Relaxed surfaces of BiPbSbO6 (P312)

Miller indices refer to the conventional cell with roughly a = 5.5 Å, c = 4.9 Å. A slab's termination, or an adsorbate's site, needn't be the most stable one. Unless it was free, the lattice is the bulk crystal's, which may come from another functional.

A (0001) slab (6 Bi, 36 O, 6 Pb and 6 Sb atoms), relaxed in r2SCAN+rVV10:
54
Lattice="5.4776 0 0 0 9.4875 0 0 0 29.1361" pbc="T T F"
Bi 0.018 9.394 7.586
O 1.754 2.725 8.364
O 4.393 1.472 8.487
O 1.883 0.032 8.553
O 4.778 4.947 8.564
O 1.561 6.664 8.551
O 4.569 7.848 8.655
Pb 0.035 3.232 9.484
Sb 2.679 1.585 9.633
Sb 0.034 6.321 9.72
Pb 2.691 7.847 9.82
O 3.661 2.975 10.62
O 3.428 0.121 10.748
O 1.031 1.698 10.746
O 0.874 4.851 10.785
O 3.847 6.372 10.841
O 0.822 7.757 10.913
Bi 0.017 0.08 12.149
Bi 2.726 4.67 12.094
O 1.944 0.106 13.433
O 4.322 1.71 13.45
O 1.768 2.953 13.458
O 4.742 4.873 13.475
O 1.73 6.35 13.452
O 4.66 7.769 13.461
Pb 2.791 7.912 14.532
Sb 2.684 1.588 14.583
Pb 5.425 3.168 14.604
Sb 0.055 6.332 14.553
O 3.474 0.129 15.661
O 1.009 1.606 15.684
O 3.556 3.025 15.675
O 0.794 4.85 15.703
O 3.894 6.454 15.686
O 0.971 7.696 15.678
Bi 2.722 4.823 16.987
Bi 0.013 9.414 17.042
O 1.917 3.013 18.223
O 4.37 1.629 18.295
O 1.865 0.107 18.351
O 4.789 4.865 18.388
O 1.708 6.442 18.39
O 4.556 7.719 18.516
Pb 0.048 3.104 19.316
Sb 2.705 1.577 19.416
Sb 0.06 6.329 19.503
Pb 2.704 7.976 19.652
O 3.647 3.104 20.481
O 3.438 0.203 20.572
O 1.178 1.92 20.585
O 0.856 4.775 20.583
O 3.824 6.215 20.65
O 0.985 7.469 20.772
Bi 2.721 4.65 21.55

A (11-22) slab (6 Bi, 36 O, 6 Pb and 6 Sb atoms), relaxed in r2SCAN+rVV10:
54
Lattice="7.3441 0 0 0 9.4875 0 0 0 24.2156" pbc="T T F"
O 6.101 0.106 6.996
O 5.556 2.662 7.342
O 5.196 6.801 7.395
O 1.143 6.389 7.602
Pb 7.068 7.814 7.597
O 1.048 2.98 7.707
O 1.192 0.1 7.837
Sb 7.134 1.577 7.821
Bi 3.355 9.442 7.781
O 3.537 4.918 8.931
Bi 1.175 4.783 9.094
O 3.411 1.491 9.229
Pb 4.865 3.219 9.219
O 3.362 7.854 9.178
Sb 4.834 6.419 9.264
O 6.171 4.941 9.485
O 6.465 1.558 9.64
O 6.234 7.851 9.625
O 1.559 0.087 10.909
O 1.526 2.923 10.865
O 1.215 6.44 11.088
Sb 2.897 1.536 11.207
O 4.37 6.416 11.197
O 4.326 2.927 11.263
Pb 2.807 7.872 11.334
Bi 6.508 9.426 11.273
O 4.187 0.058 11.558
O 6.805 4.802 12.657
Pb 0.841 3.128 12.881
Bi 4.484 4.682 12.942
O 6.622 1.673 13.019
Sb 0.751 6.279 13.009
O 6.666 7.671 12.953
O 2.433 1.696 13.127
O 2.089 4.831 13.307
O 2.122 7.667 13.35
O 4.758 3.108 14.591
O 4.527 6.301 14.576
O 4.821 0.197 14.731
Sb 6.158 1.675 14.951
O 0.286 3.11 15.038
O 0.237 6.235 14.987
Pb 6.127 7.962 14.997
Bi 2.473 0.04 15.122
O 0.111 0.174 15.285
Bi 0.293 4.698 16.435
O 2.456 4.843 16.378
Sb 3.858 6.321 16.395
O 2.6 7.724 16.508
O 2.505 1.645 16.614
Pb 3.924 3.07 16.619
O 5.796 2.057 16.821
O 5.436 7.405 16.874
O 4.891 4.849 17.22

A (2-1-12) slab (6 Bi, 36 O, 6 Pb and 6 Sb atoms), relaxed in r2SCAN+rVV10:
54
Lattice="7.3441 0 0 0 9.4875 0 0 0 26.2658" pbc="T T F"
O 6.731 9.342 7.39
O 1.668 1.634 8.376
O 1.54 7.845 8.41
Pb 6.968 1.565 8.619
Bi 2.947 9.476 8.663
O 5.059 7.741 8.758
Sb 7.016 8.022 8.796
O 4.847 1.776 8.923
O 4.425 4.616 9.039
O 7.019 6.412 9.95
O 6.835 3.219 9.995
O 7.062 9.439 10.129
Sb 4.835 3.197 10.299
Pb 4.81 6.275 10.251
Bi 1.198 4.744 10.494
O 2.867 3.081 10.716
O 2.706 6.469 10.87
O 2.69 9.38 10.896
O 5.115 4.645 11.66
O 4.967 1.791 11.775
O 4.8 7.81 11.887
Pb 2.866 1.612 12.234
Sb 2.857 7.878 12.236
Bi 6.443 0.037 12.316
O 0.881 7.869 12.497
O 0.725 1.782 12.572
O 0.647 4.649 12.65
O 3.001 9.393 13.616
O 2.923 6.526 13.694
O 2.767 3.125 13.769
Sb 0.791 3.134 14.03
Bi 4.549 4.781 13.95
Pb 0.781 6.356 14.032
O 6.192 3.067 14.379
O 6.025 6.535 14.49
O 5.877 9.389 14.606
O 0.942 1.725 15.396
O 0.958 4.636 15.37
O 0.78 7.825 15.55
Bi 2.45 0.001 15.772
Pb 6.181 1.531 16.014
Sb 6.157 7.941 15.967
O 3.929 4.696 16.136
O 3.973 1.668 16.316
O 4.157 7.962 16.27
O 6.567 9.36 17.227
O 6.145 6.519 17.342
O 5.932 2.997 17.508
Sb 3.976 3.278 17.469
Bi 0.7 4.732 17.603
Pb 4.024 6.309 17.647
O 2.108 3.101 17.856
O 1.98 6.378 17.889
O 4.261 4.598 18.875

A (0001) slab (10 Bi, 60 O, 10 Pb and 10 Sb atoms), relaxed in r2SCAN+rVV10 with the first 32 atoms held:
90
Lattice="5.4776 0 0 0 9.4875 0 0 0 38.9201" pbc="T T F"
O 3.508 0.11 15.68
O 1.08 1.651 15.68
O 3.628 2.983 15.68
O 0.769 4.854 15.68
O 3.819 6.394 15.68
O 0.89 7.727 15.68
Bi 0 0 17.014
Bi 2.739 4.744 17.014
O 1.969 0.11 18.348
O 4.398 1.651 18.348
O 1.849 2.983 18.348
O 4.708 4.854 18.348
O 1.659 6.394 18.348
O 4.588 7.727 18.348
Sb 2.739 1.581 19.46
Pb 0 3.162 19.46
Sb 0 6.325 19.46
Pb 2.739 7.906 19.46
O 3.508 0.11 20.572
O 1.08 1.651 20.572
O 3.628 2.983 20.572
O 0.769 4.854 20.572
O 3.819 6.394 20.572
O 0.89 7.727 20.572
Bi 0 0 21.906
Bi 2.739 4.744 21.906
O 1.969 0.11 23.24
O 4.398 1.651 23.24
O 1.849 2.983 23.24
O 4.708 4.854 23.24
O 1.659 6.394 23.24
O 4.588 7.727 23.24
Bi 0.02 9.417 7.59
O 1.744 2.719 8.387
O 4.385 1.475 8.51
O 4.776 4.935 8.547
O 1.567 6.663 8.525
O 1.883 0.036 8.566
O 4.573 7.85 8.63
Pb 0.021 3.229 9.5
Sb 2.669 1.584 9.66
Sb 0.039 6.316 9.69
Pb 2.698 7.843 9.802
O 3.647 2.982 10.643
O 3.432 0.113 10.759
O 1.016 1.682 10.766
O 0.866 4.849 10.77
O 3.859 6.379 10.817
O 0.83 7.742 10.891
Bi 0.014 0.042 12.147
Bi 2.727 4.699 12.095
O 4.374 1.679 13.45
O 1.836 2.965 13.447
O 1.957 0.107 13.454
O 4.728 4.858 13.452
O 1.678 6.372 13.455
O 4.597 7.745 13.468
Sb 2.734 1.582 14.575
Pb 5.474 3.172 14.569
Sb 0.005 6.325 14.561
Pb 2.742 7.897 14.566
Sb 0.005 6.326 24.345
Sb 2.734 1.581 24.36
Pb 5.475 3.153 24.354
Pb 2.743 7.916 24.351
O 3.489 0.115 25.468
O 1.061 1.628 25.465
O 3.62 3.001 25.452
O 0.782 4.851 25.467
O 3.842 6.422 25.47
O 0.903 7.708 25.473
Bi 2.725 4.786 26.773
Bi 0.012 9.443 26.825
O 1.909 2.999 28.029
O 4.358 1.636 28.103
O 1.873 0.105 28.15
O 4.785 4.857 28.161
O 1.723 6.425 28.154
O 4.57 7.725 28.277
Pb 0.04 3.099 29.118
Sb 2.7 1.572 29.23
Sb 0.069 6.328 29.26
Pb 2.718 7.973 29.42
O 3.643 3.106 30.29
O 3.441 0.192 30.373
O 1.172 1.92 30.395
O 0.856 4.78 30.355
O 3.832 6.219 30.41
O 0.994 7.463 30.533
Bi 2.718 4.673 31.331
